Relaxed structures from a DFT study of Er on Si's site in GeSi3 (P-4m2)

They can include metastable forms and reference structures, such as a clean host or a free molecule. Learned potentials proposed many of the starting structures, and made any amorphous part.

A periodic cell (ErGe12Si35, charge -1), relaxed in r2SCAN:
48
Lattice="-3.8855 -7.7711 -5.4926 3.8855 -7.7711 5.4926 -7.7711 3.8855 5.4926" pbc="T T T"
Ge -3.836 -7.726 -5.391
Si -3.539 -5.871 -3.846
Si -5.692 -5.862 -2.8
Si -5.804 -3.934 -1.467
Si -1.9 -11.717 -1.368
Si -5.872 -7.766 -1.402
Si -2.168 -8.038 -1.308
Si -2.094 -3.564 -1.276
Ge -7.747 -3.949 -0.124
Ge -0.092 -7.831 -0.005
Ge -0.056 -3.784 0.007
Ge 0.047 -11.748 0.109
Ge -4.023 -7.845 0.118
Ge -3.983 -3.844 0.083
Si -7.598 -1.935 1.068
Si -0.019 -5.804 1.332
Si 0.021 -9.725 1.413
Si -7.797 -5.825 1.361
Si -3.904 -5.835 1.405
Si -3.865 -1.91 1.44
Si -3.934 -9.777 1.477
Si 0.029 -1.931 1.454
Si -1.933 -9.719 2.75
Si -5.869 -5.836 2.719
Si -1.929 -5.804 2.698
Si 1.925 -5.815 2.734
Si -5.837 -1.91 2.657
Si -5.882 -9.752 2.775
Si -9.689 -5.934 2.773
Si -1.919 -1.945 2.776
Er -8.863 -1.934 3.38
Si -1.888 -7.733 4.021
Si -5.909 -3.872 4.033
Si -5.919 0.019 4.033
Si -5.874 -11.697 4.082
Si -5.865 -7.771 4.071
Si 2.002 -7.699 4.113
Si -1.951 -3.893 4.088
Ge -3.844 -7.699 5.359
Ge 0.026 -7.768 5.477
Ge -3.937 -3.876 5.456
Ge 0.005 -3.903 5.5
Ge -3.96 -0.006 5.456
Si -3.891 -5.829 6.848
Si 0.069 -5.844 6.895
Si -3.912 -1.944 6.867
Si -1.935 -5.823 8.188
Si -5.803 -5.705 8.244

A periodic cell (ErGe12Si35, charge +1), relaxed in r2SCAN:
48
Lattice="-3.8855 -7.7711 -5.4926 3.8855 -7.7711 5.4926 -7.7711 3.8855 5.4926" pbc="T T T"
Si -5.864 -5.818 -2.807
Er -1.914 -5.791 -1.872
Si -5.843 -7.769 -1.477
Si -1.93 -11.73 -1.403
Si -5.872 -3.885 -1.444
Si -1.963 -8.353 -1.218
Si -1.947 -3.233 -1.148
Ge -3.944 -7.816 -0.01
Ge -3.943 -3.85 -0.006
Ge -7.782 -3.849 0.007
Si -7.719 -5.845 1.318
Si -3.917 -9.751 1.412
Si -0.034 -9.733 1.384
Si -3.851 -5.837 1.371
Si -0.032 -5.838 1.355
Si -3.869 -1.903 1.398
Si 0.014 -1.922 1.382
Si 0.048 -13.597 1.5
Si -7.823 -1.932 1.457
Si -9.669 -5.988 2.608
Si -5.857 -9.725 2.742
Si -1.963 -9.702 2.731
Si -5.821 -5.852 2.709
Si -1.937 -5.841 2.734
Si -1.915 -1.951 2.71
Si -5.822 -1.936 2.689
Si -5.805 -3.887 4.015
Si -1.934 -3.882 4.043
Si -5.818 0.005 4.025
Si -5.836 -11.658 4.086
Si -5.825 -7.782 4.074
Si -1.958 -7.778 4.076
Si 1.948 -7.711 4.091
Ge -3.876 -3.884 5.437
Ge -3.881 -0.015 5.433
Ge -7.756 -11.616 5.508
Ge -7.755 -7.81 5.505
Ge -3.892 -7.797 5.492
Ge -0.015 -7.756 5.464
Ge -7.738 -3.923 5.453
Ge -0.012 -3.89 5.463
Ge -7.722 0.033 5.475
Si -3.86 -5.818 6.828
Si -3.878 -1.948 6.839
Si -0.038 -5.822 6.871
Si -5.821 -5.68 8.094
Si -1.967 -5.809 8.22
Si -5.818 -1.947 8.178

A periodic cell (ErGe12Si35, atomic moments summing to 0.6 μB), relaxed in r2SCAN:
48
Lattice="-3.8855 -7.7711 -5.4926 3.8855 -7.7711 5.4926 -7.7711 3.8855 5.4926" pbc="T T T"
Ge -3.851 -7.722 -5.429
Si -3.667 -5.845 -3.921
Si -5.753 -5.855 -2.817
Si -5.82 -3.934 -1.471
Si -1.914 -11.727 -1.381
Si -5.851 -7.765 -1.428
Si -2.058 -8.167 -1.226
Si -2.013 -3.381 -1.138
Ge -7.745 -3.93 -0.089
Ge -0.026 -7.823 0.015
Ge 0.023 -3.804 0.031
Ge 0.027 -11.731 0.06
Ge -3.986 -7.829 0.075
Ge -3.977 -3.856 0.057
Si -7.65 -1.935 1.156
Si -0.001 -9.747 1.408
Si -7.765 -5.838 1.355
Si -3.883 -5.838 1.403
Si -0.007 -5.815 1.356
Si -3.878 -1.911 1.438
Si 0.029 -1.904 1.442
Si -3.929 -9.767 1.452
Si -1.946 -9.72 2.745
Si -9.68 -5.949 2.728
Si -5.847 -5.845 2.724
Si -1.921 -5.812 2.711
Si -5.85 -1.925 2.683
Si -5.868 -9.746 2.767
Si -1.921 -1.946 2.755
Er -9.15 -1.889 3.37
Si -1.901 -7.745 4.032
Si -5.871 -3.885 4.039
Si -5.867 0.019 4.039
Si -5.856 -11.687 4.088
Si -5.849 -7.778 4.076
Si 1.982 -7.718 4.11
Si -1.941 -3.888 4.077
Ge -3.847 -7.726 5.388
Ge 0.013 -7.769 5.479
Ge -3.913 -3.88 5.453
Ge 0.003 -3.903 5.492
Ge -3.918 -0.014 5.456
Si -3.879 -5.829 6.842
Si 0.025 -5.841 6.892
Si -3.897 -1.95 6.864
Si -1.949 -5.819 8.2
Si -5.813 -5.713 8.189
Si -5.826 -1.945 8.22

A periodic cell (ErGe12Si35, charge -1), relaxed in r2SCAN:
48
Lattice="-3.8855 -7.7711 -5.4926 3.8855 -7.7711 5.4926 -7.7711 3.8855 5.4926" pbc="T T T"
Si -1.969 -9.683 -2.771
Si -6.151 -6.034 -2.66
Si -1.973 -11.628 -1.487
Si -5.947 -4.003 -1.399
Si -1.798 -3.91 -1.377
Si -5.907 -7.896 -1.343
Si -1.883 -7.821 -1.344
Ge -3.864 -3.922 -0.096
Ge -3.892 -7.806 -0.025
Ge -7.841 -3.879 0.024
Ge 0.062 -3.769 0.09
Ge -0.049 -15.153 0.213
Si -3.856 -5.833 1.326
Si -3.901 -9.757 1.371
Si 0.031 -9.69 1.353
Si -7.775 -5.837 1.406
Si 0.026 -5.772 1.417
Si -3.841 -1.986 1.358
Si -7.669 -1.94 1.398
Si 0.013 -1.739 1.367
Er -0.036 -12.682 2.021
Si -1.952 -9.819 2.709
Si -5.825 -9.742 2.745
Si -1.938 -5.881 2.724
Si -5.773 -5.791 2.672
Si -1.91 -1.996 2.718
Si -5.752 -1.94 2.729
Si 1.944 -9.741 2.767
Si 1.933 -5.875 2.788
Si -9.402 -2.015 2.899
Si -1.935 -7.852 4.05
Si -5.747 -7.726 3.967
Si -5.816 -3.882 4.068
Si -1.942 -3.937 4.063
Si -5.823 0.01 4.086
Si -5.945 -11.632 4.156
Si 1.999 -7.79 4.162
Ge -7.723 -7.568 5.175
Ge -3.877 -7.781 5.472
Ge -0.009 -7.809 5.469
Ge -3.884 -3.896 5.487
Ge 0.005 -3.927 5.473
Ge -7.737 -3.836 5.533
Ge -3.925 -0.054 5.56
Si -0.155 -5.873 6.875
Si -3.927 -5.837 6.88
Si -3.915 -1.989 6.935
Si -2.033 -5.798 8.262

A periodic cell (ErGe12Si35, atomic moments summing to 0.5 μB), relaxed in r2SCAN:
48
Lattice="-3.8855 -7.7711 -5.4926 3.8855 -7.7711 5.4926 -7.7711 3.8855 5.4926" pbc="T T T"
Si -6.084 -6.063 -2.712
Si -1.984 -11.662 -1.487
Si -1.893 -7.826 -1.358
Si -5.957 -3.999 -1.381
Si -1.807 -3.921 -1.376
Si -5.903 -7.905 -1.345
Ge -3.873 -3.915 -0.065
Ge -3.89 -7.807 -0.031
Ge -7.852 -3.89 0.03
Ge -0.05 -15.138 0.207
Si -3.859 -5.847 1.334
Si -3.888 -9.763 1.352
Si 0.044 -9.678 1.355
Si -7.772 -5.844 1.407
Si 0.014 -5.786 1.411
Si -3.85 -1.976 1.369
Si -7.676 -1.944 1.398
Si 0.009 -1.741 1.403
Er -0.062 -12.413 2.215
Si -1.952 -9.816 2.706
Si -5.811 -9.74 2.714
Si -1.941 -5.893 2.719
Si -9.719 -5.816 2.733
Si -5.782 -5.792 2.672
Si -1.923 -2.011 2.728
Si -5.764 -1.944 2.734
Si 1.935 -5.881 2.754
Si -9.472 -2.044 2.827
Si -1.936 -7.855 4.049
Si -5.734 -7.742 3.958
Si -1.935 -3.956 4.063
Si -5.798 -3.888 4.062
Si -5.822 0.008 4.082
Si -5.935 -11.604 4.151
Si 1.971 -7.764 4.165
Ge -7.721 -7.685 5.178
Ge -3.872 -7.79 5.472
Ge -0.027 -7.803 5.479
Ge -3.872 -3.894 5.481
Ge 0.004 -3.938 5.471
Ge -7.732 -3.835 5.487
Ge -3.924 -0.043 5.548
Ge -7.707 0.114 5.568
Si -0.146 -5.863 6.892
Si -3.908 -5.838 6.87
Si -3.905 -1.979 6.913
Si -5.8 -5.854 8.26
Si -2.034 -5.794 8.277

A periodic cell (ErGe12Si35, charge +1), relaxed in r2SCAN:
48
Lattice="-3.8855 -7.7711 -5.4926 3.8855 -7.7711 5.4926 -7.7711 3.8855 5.4926" pbc="T T T"
Si -5.793 -5.84 -2.813
Si -1.983 -11.612 -1.37
Si -5.838 -7.741 -1.416
Si -1.974 -7.727 -1.424
Si -5.829 -3.924 -1.427
Si -1.971 -3.923 -1.434
Ge -7.77 -7.763 -0.001
Ge -3.907 -7.758 0.005
Ge -0.028 -7.69 -0.008
Ge -7.738 -3.884 0.026
Ge -3.892 -3.881 -0.012
Ge -0.021 -3.942 -0.009
Ge -3.922 -11.653 0.063
Er -0.043 -13.639 0.513
Si -3.911 -9.688 1.428
Si -7.767 -5.838 1.401
Si -3.876 -5.813 1.392
Si -7.756 -1.954 1.45
Si -3.881 -1.962 1.406
Si -0.053 -9.556 1.535
Si -0.022 -5.819 1.466
Si -0.019 -2.075 1.548
Si -9.774 -1.943 2.644
Si -5.815 -5.793 2.725
Si -5.88 -9.703 2.776
Si -2.009 -9.7 2.815
Si 1.922 -9.725 2.759
Si -9.688 -5.807 2.761
Si -1.97 -5.823 2.791
Si 1.969 -5.814 2.797
Si -1.989 -1.95 2.803
Si -5.808 -1.947 2.758
Si -5.785 -11.691 4.085
Si -1.967 -7.76 4.135
Si 1.886 -7.799 4.101
Si -5.79 -7.723 4.089
Si -5.832 -3.879 4.106
Si -1.968 -3.885 4.135
Si -5.83 -0.01 4.104
Ge -7.775 3.233 5.238
Ge -7.76 -7.193 5.317
Ge -0.027 -7.775 5.542
Ge -3.912 -3.884 5.53
Ge -3.89 -7.774 5.554
Si -3.924 -5.819 6.915
Si -0.017 -5.836 6.938
Si -3.905 -1.925 6.899
Si -1.972 -5.86 8.23

A periodic cell (ErGe12Si35, charge +1), relaxed in r2SCAN:
48
Lattice="-3.8855 -7.7711 -5.4926 3.8855 -7.7711 5.4926 -7.7711 3.8855 5.4926" pbc="T T T"
Si -2.05 -5.78 -2.8
Si -6.347 -5.971 -2.308
Si -1.942 -11.648 -1.515
Si -1.926 -7.727 -1.466
Si -1.896 -3.895 -1.435
Si -5.816 -7.962 -1.315
Si -5.855 -3.907 -1.332
Ge -0.023 -15.432 -0.001
Ge -3.835 -11.679 -0.021
Ge -3.822 -7.801 -0.01
Ge -3.83 -3.886 -0.032
Ge -7.837 -3.849 0.031
Si -3.818 -5.831 1.335
Si 0.01 -1.881 1.334
Er -0.625 -13.035 1.366
Si -3.862 -9.749 1.374
Si 0.026 -9.71 1.368
Si -7.749 -5.836 1.363
Si 0.023 -5.815 1.362
Si -3.888 -1.978 1.4
Si -7.829 -1.924 1.434
Si -5.758 -5.792 2.644
Si -5.815 -9.763 2.694
Si -1.929 -9.788 2.713
Si -1.903 -5.89 2.718
Si -9.714 -5.768 2.679
Si -1.913 -2.012 2.703
Si -5.842 -1.946 2.724
Si -5.639 -7.767 3.918
Si 1.974 -7.825 4.043
Si -5.801 -3.896 4.047
Si -5.865 -11.669 4.08
Si -1.894 -7.834 4.066
Si -1.906 -3.95 4.051
Si -5.826 -0.014 4.062
Ge -7.626 -7.335 5.029
Ge -7.762 -3.856 5.434
Ge -3.833 -7.794 5.479
Ge 0.051 -7.838 5.467
Ge -3.858 -3.902 5.453
Ge -3.912 -0.051 5.512
Ge -7.754 0.036 5.483
Si -3.889 -5.838 6.838
Si -0.045 -5.888 6.858
Si -3.894 -1.997 6.891
Si -5.807 -5.855 8.192
Si -1.972 -5.832 8.221
Si -5.826 -1.994 8.213

A periodic cell (ErGe12Si35, charge -1), relaxed in r2SCAN:
48
Lattice="-3.8855 -7.7711 -5.4926 3.8855 -7.7711 5.4926 -7.7711 3.8855 5.4926" pbc="T T T"
Er -3.852 -6.583 -4.457
Si -5.875 -5.757 -2.718
Si -1.906 -11.572 -1.417
Si -5.851 -7.681 -1.364
Si -1.865 -7.688 -1.358
Si -5.818 -3.837 -1.385
Si -1.893 -3.839 -1.367
Ge -3.841 -11.603 0.011
Ge -3.855 -7.7 -0.003
Ge -3.85 -3.825 0.008
Ge 0.037 -7.834 0.07
Ge -7.773 -7.727 0.051
Ge 0.015 -3.914 0.084
Ge -7.72 -3.793 0.07
Si 0.014 -9.823 1.389
Si -3.852 -9.647 1.395
Si 0.011 -5.88 1.437
Si -7.741 -5.765 1.426
Si -3.85 -5.761 1.406
Si -3.836 -1.894 1.426
Si -7.717 -1.859 1.483
Si 0.027 -1.917 1.468
Si -5.795 -9.585 2.744
Si -1.918 -9.679 2.752
Si 1.931 -9.694 2.752
Si -1.927 -5.791 2.785
Si 1.944 -5.753 2.766
Si -9.673 -5.735 2.782
Si -5.781 -5.731 2.757
Si -9.632 -1.874 2.811
Si -5.766 -1.854 2.781
Si -1.918 -1.868 2.8
Si -5.73 -11.509 4.079
Si -5.823 -7.66 4.087
Si -1.937 -7.738 4.112
Si 1.873 -7.706 4.065
Si -5.814 -3.809 4.112
Si -1.906 -3.832 4.112
Si -5.822 0.088 4.121
Ge -7.746 2.829 4.672
Ge -7.754 -7.878 5.486
Ge -3.881 -7.724 5.518
Ge -0.005 -7.714 5.54
Ge -3.861 -3.83 5.5
Si -3.888 -5.764 6.9
Si -0.023 -5.769 6.923
Si -3.878 -1.899 6.925
Si -1.955 -5.73 8.257

A periodic cell (ErGe12Si35, charge -1, atomic moments summing to 0.9 μB), relaxed in r2SCAN:
48
Lattice="-3.8855 -7.7711 -5.4926 3.8855 -7.7711 5.4926 -7.7711 3.8855 5.4926" pbc="T T T"
Er -3.608 -6.591 -4.428
Si -5.805 -5.862 -2.827
Si -5.853 -3.932 -1.462
Si -1.953 -11.623 -1.435
Si -5.879 -7.74 -1.423
Si -1.911 -7.724 -1.402
Si -1.94 -3.82 -1.354
Ge -0.043 -11.796 -0.012
Ge -3.9 -7.755 -0.046
Ge -0.004 -7.828 0.029
Ge -7.761 -3.867 0.017
Ge -3.919 -3.883 -0.008
Ge -0.003 -3.858 0.051
Si -0.054 -9.838 1.333
Si -3.9 -9.7 1.351
Si -0.033 -5.863 1.392
Si -7.779 -5.828 1.391
Si -3.894 -5.826 1.379
Si -3.877 -1.954 1.401
Si -7.738 -1.912 1.429
Si -0.021 -1.909 1.5
Si 1.855 -9.762 2.673
Si -1.97 -9.744 2.714
Si -5.839 -9.641 2.685
Si -5.824 -5.8 2.726
Si -1.964 -5.841 2.747
Si 1.907 -5.791 2.726
Si -9.698 -5.78 2.756
Si -5.798 -1.917 2.754
Si -1.975 -1.944 2.782
Si -9.556 -1.85 2.88
Si -5.756 -11.592 3.983
Si 1.799 -7.783 3.968
Si -1.96 -7.801 4.062
Si -5.877 -7.732 4.061
Si -5.848 -3.872 4.082
Si -1.98 -3.896 4.084
Si -5.844 0.033 4.089
Ge -7.803 3.004 4.787
Ge -3.913 -7.777 5.464
Ge -0.035 -7.779 5.505
Ge -3.914 -3.904 5.501
Ge -0.016 -3.893 5.467
Ge -3.905 -0.01 5.505
Si -3.939 -5.847 6.882
Si -0.007 -5.829 6.886
Si -3.928 -1.952 6.886
Si -1.969 -5.819 8.192

A periodic cell (ErGe24Si71, charge +1), relaxed in r2SCAN:
96
Lattice="7.7711 0 -10.9852 3.8855 11.6566 -5.4926 7.7711 3.8855 10.9852" pbc="T T T"
Si 9.691 9.717 -13.693
Si 9.728 7.763 -12.372
Si 9.723 11.704 -12.413
Si 13.6 11.695 -12.427
Ge 7.781 7.85 -10.979
Ge 11.676 7.774 -10.981
Ge 11.666 11.662 -11.009
Er 7.781 1.938 -10.436
Si 11.662 5.835 -9.581
Si 11.671 9.725 -9.595
Si 7.809 9.771 -9.579
Si 15.521 13.586 -9.612
Si 7.774 5.995 -9.455
Si 9.684 1.946 -8.329
Si 5.851 9.689 -8.269
Si 9.753 5.834 -8.201
Si 9.744 9.72 -8.233
Si 13.606 9.714 -8.242
Si 13.599 13.597 -8.244
Si 5.842 3.838 -6.919
Si 9.72 3.849 -6.925
Si 5.845 7.775 -6.879
Si 9.739 7.781 -6.877
Si 13.599 7.771 -6.898
Si 5.888 11.624 -6.905
Si 9.726 11.661 -6.899
Si 13.598 11.655 -6.904
Ge 3.903 0.03 -5.501
Ge 3.901 3.852 -5.505
Ge 7.783 3.874 -5.511
Ge 11.653 3.885 -5.499
Ge 3.891 7.695 -5.495
Ge 7.792 7.764 -5.484
Ge 11.679 7.774 -5.471
Ge 7.809 11.659 -5.461
Ge 11.665 11.67 -5.496
Ge 15.535 11.655 -5.495
Si 3.894 1.943 -4.065
Si 7.778 1.937 -4.102
Si 3.918 5.772 -4.09
Si 7.786 5.811 -4.1
Si 11.664 5.82 -4.076
Si 7.785 9.701 -4.085
Si 11.647 9.729 -4.099
Si 15.548 9.707 -4.095
Si 11.684 13.6 -4.086
Si 15.549 13.586 -4.082
Si 3.895 9.546 -3.968
Si 1.964 5.847 -2.777
Si 13.595 9.747 -2.773
Si 5.846 1.945 -2.744
Si 5.853 5.819 -2.744
Si 9.721 5.825 -2.742
Si 13.631 5.827 -2.739
Si 5.871 9.706 -2.711
Si 9.722 9.715 -2.738
Si 9.755 13.6 -2.745
Si 13.613 13.605 -2.739
Si 13.549 3.849 -1.421
Si 2.003 3.911 -1.412
Si 5.847 3.882 -1.401
Si 9.716 3.88 -1.408
Si 5.852 7.756 -1.392
Si 9.714 7.769 -1.403
Si 13.556 7.803 -1.418
Si 9.714 11.66 -1.404
Si 13.605 11.665 -1.39
Ge 15.55 8.381 -0.246
Ge 3.924 3.878 0.029
Ge 7.784 3.884 0.008
Ge 11.634 3.888 0.029
Ge 7.784 7.766 0.017
Ge 11.636 7.763 0.029
Ge 7.759 11.643 -0.022
Ge 11.654 11.658 0
Si 3.915 1.941 1.444
Si 7.759 5.823 1.407
Si 11.64 5.825 1.445
Si 7.775 9.716 1.401
Si 11.652 9.722 1.407
Si 11.66 13.602 1.402
Si 9.686 5.827 2.748
Si 13.646 5.829 2.654
Si 9.694 13.565 2.709
Si 5.826 5.827 2.75
Si 9.711 9.71 2.751
Si 13.565 9.708 2.783
Si 5.829 3.885 4.09
Si 9.723 3.892 4.096
Si 9.72 7.765 4.092
Si 9.711 11.65 4.098
Ge 11.659 14.925 5.237
Ge 7.774 3.878 5.486
Ge 7.774 7.773 5.484
Si 7.775 5.826 6.88
Si 9.689 5.827 8.247

A periodic cell (ErGe24Si71, atomic moments summing to 0.5 μB), relaxed in r2SCAN:
96
Lattice="7.7711 0 -10.9852 3.8855 11.6566 -5.4926 7.7711 3.8855 10.9852" pbc="T T T"
Si 9.734 9.72 -13.73
Si 9.713 7.791 -12.379
Si 9.658 11.597 -12.316
Si 13.672 11.595 -12.298
Ge 11.66 7.759 -10.985
Ge 11.659 11.651 -10.988
Ge 7.739 11.642 -10.928
Ge 7.772 0.376 -10.731
Si 7.757 5.858 -9.673
Si 11.634 5.813 -9.585
Si 11.661 9.704 -9.587
Si 7.728 9.734 -9.509
Si 15.564 13.608 -9.523
Er 7.76 3.102 -8.756
Si 9.69 5.782 -8.252
Si 9.985 1.784 -8.174
Si 5.794 9.749 -8.164
Si 9.718 9.695 -8.24
Si 13.597 9.715 -8.228
Si 9.823 3.825 -6.857
Si 9.696 7.743 -6.899
Si 5.825 7.768 -6.887
Si 13.586 7.776 -6.884
Si 9.71 11.647 -6.909
Si 13.6 11.658 -6.89
Si 5.702 3.843 -6.848
Si 5.749 11.713 -6.788
Ge 7.765 3.851 -5.521
Ge 7.765 7.775 -5.487
Ge 11.64 7.771 -5.493
Ge 3.902 7.87 -5.47
Ge 7.774 11.652 -5.505
Ge 11.646 11.683 -5.512
Ge 15.545 11.677 -5.487
Ge 11.718 3.893 -5.429
Si 3.879 1.945 -4.067
Si 7.772 1.927 -4.089
Si 7.771 5.817 -4.112
Si 11.66 5.849 -4.066
Si 3.891 5.924 -4.076
Si 7.772 9.723 -4.081
Si 11.619 9.744 -4.126
Si 15.53 9.736 -4.087
Si 3.905 9.87 -4.085
Si 11.71 13.609 -4.088
Si 15.563 13.616 -4.082
Si 13.55 9.771 -2.795
Si 17.495 9.765 -2.767
Si 1.943 1.934 -2.734
Si 5.828 1.939 -2.746
Si 9.708 1.945 -2.736
Si 5.838 5.823 -2.745
Si 9.706 5.824 -2.747
Si 13.593 5.841 -2.73
Si 5.835 9.712 -2.731
Si 9.71 9.724 -2.738
Si 9.797 13.602 -2.737
Si 13.631 13.62 -2.74
Si 2 3.928 -1.49
Si 13.531 7.837 -1.491
Si 5.83 3.879 -1.402
Si 9.705 3.886 -1.401
Si 5.838 7.767 -1.4
Si 9.703 7.774 -1.402
Si 9.717 11.663 -1.383
Si 13.574 11.679 -1.403
Si 13.671 3.968 -1.292
Ge 15.535 7.79 -0.288
Ge 3.884 3.877 -0.003
Ge 7.768 3.895 0.007
Ge 11.648 3.892 -0.006
Ge 7.77 7.775 0.017
Ge 11.648 7.774 0.001
Ge 11.652 11.678 0.03
Ge 15.52 11.728 -0.007
Ge 7.821 11.639 0.088
Si 4.019 1.926 1.391
Si 7.709 5.832 1.415
Si 11.503 5.824 1.393
Si 11.642 9.714 1.406
Si 11.648 13.621 1.444
Si 7.795 9.694 1.455
Si 13.59 9.684 2.738
Si 13.3 5.685 2.82
Si 5.785 5.834 2.759
Si 9.621 5.842 2.767
Si 9.728 9.729 2.791
Si 9.732 13.671 2.823
Si 5.844 3.888 4.094
Si 9.707 3.896 4.107
Si 9.692 7.784 4.112
Si 9.73 11.694 4.115
Ge 7.77 3.897 5.515
Ge 7.753 7.782 5.513
Ge 11.585 7.816 5.574
Si 7.766 5.84 6.915

A periodic cell (ErGe24Si71, charge -1), relaxed in r2SCAN:
96
Lattice="7.7711 0 -10.9852 3.8855 11.6566 -5.4926 7.7711 3.8855 10.9852" pbc="T T T"
Si 9.703 9.729 -13.704
Si 9.706 7.764 -12.395
Si 9.669 11.692 -12.376
Si 13.625 11.674 -12.378
Ge 11.644 7.767 -10.989
Ge 11.646 11.662 -11.008
Er 7.791 1.147 -9.944
Si 7.755 5.757 -9.619
Si 11.634 5.826 -9.582
Si 7.772 9.657 -9.612
Si 11.654 9.724 -9.595
Si 15.511 13.583 -9.613
Si 9.682 5.81 -8.26
Si 9.705 9.699 -8.26
Si 9.79 1.955 -8.214
Si 5.849 9.722 -8.235
Si 13.595 9.71 -8.248
Si 13.588 13.593 -8.248
Si 5.813 3.882 -6.905
Si 9.715 3.889 -6.893
Si 5.825 7.766 -6.888
Si 9.702 7.761 -6.915
Si 13.59 7.773 -6.896
Si 9.708 11.649 -6.908
Si 5.905 11.715 -6.927
Si 13.598 11.656 -6.9
Ge 3.892 3.838 -5.5
Ge 7.761 3.881 -5.507
Ge 11.641 3.89 -5.493
Ge 3.887 7.683 -5.458
Ge 7.77 7.76 -5.498
Ge 11.638 7.768 -5.511
Ge 7.795 11.679 -5.462
Ge 11.65 11.655 -5.508
Ge 15.543 11.651 -5.496
Si 3.885 1.921 -4.098
Si 7.762 1.944 -4.093
Si 3.877 5.746 -4.061
Si 7.766 5.823 -4.089
Si 11.651 5.838 -4.093
Si 7.765 9.71 -4.093
Si 11.639 9.719 -4.106
Si 15.533 9.723 -4.078
Si 11.686 13.595 -4.088
Si 15.555 13.601 -4.091
Si 3.884 9.648 -4.039
Si 5.819 1.936 -2.753
Si 1.95 1.993 -2.755
Si 13.582 5.885 -2.757
Si 13.572 9.729 -2.761
Si 13.618 13.598 -2.75
Si 1.943 5.822 -2.744
Si 5.826 5.809 -2.739
Si 9.711 5.829 -2.749
Si 5.84 9.718 -2.728
Si 9.708 9.712 -2.748
Si 9.764 13.605 -2.742
Si 1.899 3.916 -1.389
Si 5.813 3.876 -1.393
Si 9.706 3.885 -1.404
Si 13.509 3.944 -1.437
Si 5.821 7.766 -1.397
Si 9.711 7.772 -1.396
Si 13.608 7.814 -1.404
Si 9.714 11.66 -1.398
Si 13.596 11.662 -1.403
Ge 3.863 3.879 -0.003
Ge 7.763 3.873 -0.003
Ge 11.62 3.912 0.032
Ge 15.517 7.641 0.018
Ge 7.767 7.758 0.005
Ge 11.658 7.769 -0.002
Ge 7.773 11.62 0.006
Ge 15.546 11.593 -0.02
Ge 11.655 11.667 0.008
Ge 15.522 15.502 0.014
Si 3.938 1.963 1.445
Si 7.738 5.817 1.409
Si 11.6 5.854 1.446
Si 7.781 9.701 1.419
Si 11.654 9.717 1.407
Si 11.647 13.619 1.424
Si 5.8 5.826 2.742
Si 13.537 5.842 2.748
Si 13.602 9.709 2.738
Si 9.667 13.621 2.731
Si 9.659 5.831 2.756
Si 9.718 9.712 2.76
Si 5.822 3.892 4.098
Si 9.707 3.886 4.09
Si 9.706 7.773 4.105
Si 9.716 11.672 4.096
Ge 11.651 14.45 4.685
Ge 7.767 3.884 5.491
Ge 7.76 7.775 5.498
Si 7.765 5.832 6.902

A periodic cell (ErGe12Si35, charge -1), relaxed in r2SCAN:
48
Lattice="-3.8855 -7.7711 -5.4926 3.8855 -7.7711 5.4926 -7.7711 3.8855 5.4926" pbc="T T T"
Er -3.38 -5.594 -3.533
Si -2.018 -9.665 -2.758
Si -6.007 -5.826 -2.75
Si -1.998 -11.593 -1.431
Si -1.999 -7.787 -1.379
Si -5.97 -7.736 -1.412
Si -5.965 -3.888 -1.428
Si -1.977 -3.775 -1.384
Ge -7.898 -3.856 -0.055
Ge -0.063 -7.782 0.04
Ge -3.988 -7.73 -0.031
Ge -3.978 -3.839 -0.047
Ge -0.06 -3.785 0.048
Ge -0.025 -15.368 0.06
Si -3.937 -5.773 1.342
Si -7.835 -1.879 1.26
Si -3.969 -9.684 1.363
Si -0.063 -9.749 1.406
Si -7.864 -5.785 1.36
Si -0.053 -5.791 1.381
Si -3.957 -1.905 1.382
Si -0.06 -1.812 1.396
Si -5.911 -9.673 2.706
Si -2.03 -9.713 2.728
Si 1.885 -9.65 2.741
Si -2.001 -5.789 2.714
Si -5.884 -5.748 2.655
Si -5.953 -1.888 2.7
Si -2.012 -1.887 2.717
Si 1.864 -5.798 2.754
Si -8.684 -1.901 3.448
Si -5.95 -11.641 4.028
Si -5.913 -7.678 3.974
Si -2.003 -7.745 4.033
Si -5.937 -3.841 4.036
Si -2.017 -3.836 4.046
Si -5.94 0.064 4.046
Si 1.928 -7.723 4.119
Ge -7.806 -7.763 5.394
Ge -3.983 -7.693 5.396
Ge -3.979 -3.845 5.445
Ge -0.063 -7.753 5.451
Ge -0.066 -3.852 5.452
Ge -4.008 0.014 5.486
Si -3.978 -5.789 6.847
Si -0.1 -5.809 6.835
Si -3.99 -1.923 6.875
Si -2.027 -5.787 8.169
